Relaxed structures: CuAu(101) on Al2O3(01−12) (corundum structure)

The metal film is strained to fit the substrate, and the learned potential PET-MAD placed it. DFT then relaxed the substrate's upper half and the film's two nearest planes, with the rest of the film rigid.

The interface (24 Al, 16 Au, 16 Cu and 36 O atoms), relaxed in r2SCAN+rVV10:
92
Lattice="0 5.1205 0 -9.5042 0 0 0 0 29.1961" pbc="T T F"
O -8.739 1.453 5.5
O -3.987 1.453 5.5
O -7.894 4.013 5.5
O -3.142 4.013 5.5
Al -7.263 0.559 5.905
Al -2.511 0.559 5.905
Al -9.37 3.12 5.905
Al -4.618 3.12 5.905
O -6.199 2.035 6.42
O -1.447 2.035 6.42
O -5.682 4.595 6.42
O -0.93 4.595 6.42
Al -4.768 0.916 7.186
Al -0.016 0.916 7.186
Al -7.113 3.477 7.186
Al -2.361 3.477 7.186
O -7.862 0.176 7.635
O -3.11 0.176 7.635
O -8.771 2.736 7.635
O -4.019 2.736 7.635
O -5.49 1.002 8.912
O -0.738 1.002 8.912
O -6.391 3.562 8.912
O -1.639 3.562 8.912
Al -7.13 0.23 9.304
Al -2.378 0.23 9.304
Al -9.502 2.791 9.304
Al -4.75 2.791 9.304
O -8.048 1.672 9.998
O -3.296 1.672 9.998
O -8.584 4.233 9.998
O -3.832 4.233 9.998
Al -9.501 0.552 10.695
Al -4.755 0.553 10.689
Al -7.13 3.116 10.697
Al -2.374 3.109 10.686
O -5.491 2.341 11.08
O -0.728 2.344 11.077
O -6.393 4.904 11.083
O -1.644 4.901 11.074
O -8.78 0.603 12.379
O -4.037 0.621 12.378
O -7.835 3.186 12.393
O -3.108 3.156 12.362
Al -9.48 2.425 12.786
Al -4.758 2.416 12.787
Al -7.141 4.977 12.799
Al -2.379 4.987 12.777
O -1.447 1.298 13.531
O -0.928 3.853 13.544
O -6.184 1.282 13.582
O -5.689 3.847 13.567
Al -4.673 0.198 14.135
Al -2.431 2.78 14.103
Al -9.469 0.234 14.172
Al -7.185 2.772 14.196
O -3.153 4.444 14.432
O -8.726 1.905 14.452
O -3.934 1.874 14.53
O -7.936 4.46 14.544
Cu -3.587 1.837 16.596
Cu -8.257 4.42 16.608
Au -1.153 0.511 16.813
Cu -5.935 0.557 16.832
Au -5.951 3.105 16.809
Cu -1.224 3.085 16.809
Au -3.571 4.393 16.948
Au -8.32 1.848 16.966
Au -4.663 1.06 19.091
Au -2.309 2.321 19.058
Au -9.42 3.628 19.061
Au -7.062 4.893 19.1
Cu -9.453 1.071 19.194
Cu -7.04 2.342 19.176
Cu -4.692 3.626 19.18
Cu -2.294 4.895 19.189
Au -8 1.27 21.415
Cu -3.248 1.27 21.415
Au -5.624 2.55 21.415
Cu -0.872 2.55 21.415
Cu -8 3.83 21.415
Au -3.248 3.83 21.415
Cu -5.624 5.11 21.415
Au -0.872 5.11 21.415
Cu -8.935 0.221 23.631
Au -4.183 0.221 23.631
Cu -6.559 1.501 23.631
Au -1.807 1.501 23.631
Au -8.935 2.781 23.631
Cu -4.183 2.781 23.631
Au -6.559 4.061 23.631
Cu -1.807 4.061 23.631

The strained film alone (16 Au and 16 Cu atoms), relaxed in r2SCAN+rVV10:
32
Lattice="0 5.1205 0 -9.5042 0 0 0 0 29.1961" pbc="T T F"
Au -1.204 0.565 16.798
Au -8.336 1.854 16.8
Au -5.958 3.134 16.792
Au -3.582 4.41 16.798
Cu -5.975 0.587 16.855
Cu -3.596 1.86 16.873
Cu -1.228 3.139 16.861
Cu -8.346 4.424 16.871
Cu -9.371 0.941 19.105
Cu -6.997 2.222 19.103
Cu -4.62 3.503 19.102
Au -6.999 4.782 19.146
Cu -2.246 4.782 19.106
Au -4.623 0.941 19.151
Au -2.247 2.22 19.153
Au -9.375 3.5 19.156
Au -8 1.27 21.415
Cu -3.248 1.27 21.415
Au -5.624 2.55 21.415
Cu -0.872 2.55 21.415
Cu -8 3.83 21.415
Au -3.248 3.83 21.415
Cu -5.624 5.11 21.415
Au -0.872 5.11 21.415
Cu -8.935 0.221 23.631
Au -4.183 0.221 23.631
Cu -6.559 1.501 23.631
Au -1.807 1.501 23.631
Au -8.935 2.781 23.631
Cu -4.183 2.781 23.631
Au -6.559 4.061 23.631
Cu -1.807 4.061 23.631

The substrate's slab alone (24 Al and 36 O atoms), relaxed in r2SCAN+rVV10:
60
Lattice="0 5.1205 0 -9.5042 0 0 0 0 29.1961" pbc="T T F"
O -8.739 1.453 5.5
O -3.987 1.453 5.5
O -7.894 4.013 5.5
O -3.142 4.013 5.5
Al -7.263 0.559 5.905
Al -2.511 0.559 5.905
Al -9.37 3.12 5.905
Al -4.618 3.12 5.905
O -6.199 2.035 6.42
O -1.447 2.035 6.42
O -5.682 4.595 6.42
O -0.93 4.595 6.42
Al -4.768 0.916 7.186
Al -0.016 0.916 7.186
Al -7.113 3.477 7.186
Al -2.361 3.477 7.186
O -7.862 0.176 7.635
O -3.11 0.176 7.635
O -8.771 2.736 7.635
O -4.019 2.736 7.635
O -5.49 1.002 8.912
O -0.738 1.002 8.912
O -6.391 3.562 8.912
O -1.639 3.562 8.912
Al -7.13 0.23 9.304
Al -2.378 0.23 9.304
Al -9.502 2.791 9.304
Al -4.75 2.791 9.304
O -8.048 1.672 9.998
O -3.296 1.672 9.998
O -8.584 4.233 9.998
O -3.832 4.233 9.998
Al -9.502 0.554 10.691
Al -4.75 0.554 10.691
Al -7.13 3.115 10.691
Al -2.378 3.115 10.691
O -5.49 2.343 11.082
O -0.738 2.343 11.082
O -6.391 4.903 11.082
O -1.639 4.903 11.082
O -8.772 0.609 12.359
O -4.02 0.609 12.359
O -7.861 3.169 12.359
O -3.109 3.169 12.359
Al -4.768 2.429 12.808
Al -0.016 2.429 12.808
Al -7.113 4.989 12.808
Al -2.361 4.989 12.808
O -6.199 1.31 13.573
O -1.447 1.31 13.573
O -5.682 3.87 13.573
O -0.93 3.87 13.573
Al -9.37 0.226 14.088
Al -4.618 0.226 14.088
Al -7.263 2.786 14.088
Al -2.511 2.786 14.088
O -8.739 1.893 14.493
O -3.987 1.893 14.493
O -7.894 4.453 14.493
O -3.142 4.453 14.493

The strained film alone (16 Au and 16 Cu atoms), relaxed in r2SCAN+rVV10:
32
Lattice="0 5.1205 0 -9.5042 0 0 0 0 29.1961" pbc="T T F"
Au -1.183 0.611 16.566
Au -8.311 1.891 16.566
Au -5.935 3.171 16.566
Au -3.559 4.451 16.566
Cu -5.954 0.625 16.66
Cu -3.577 1.905 16.66
Cu -1.201 3.185 16.66
Cu -8.33 4.465 16.66
Cu -9.294 0.888 18.865
Au -4.546 0.887 18.94
Cu -6.918 2.168 18.865
Au -2.17 2.167 18.94
Au -9.298 3.447 18.94
Cu -4.542 3.448 18.865
Au -6.922 4.728 18.94
Cu -2.166 4.728 18.865
Au -7.951 1.272 21.199
Cu -3.198 1.272 21.199
Au -5.575 2.552 21.199
Cu -0.822 2.552 21.199
Cu -7.951 3.832 21.199
Au -3.198 3.832 21.199
Cu -5.574 5.112 21.199
Au -0.822 5.112 21.199
Cu -8.885 0.223 23.415
Au -4.133 0.223 23.415
Cu -6.509 1.503 23.415
Au -1.757 1.503 23.415
Au -8.885 2.783 23.415
Cu -4.133 2.783 23.415
Au -6.509 4.063 23.415
Cu -1.757 4.063 23.415
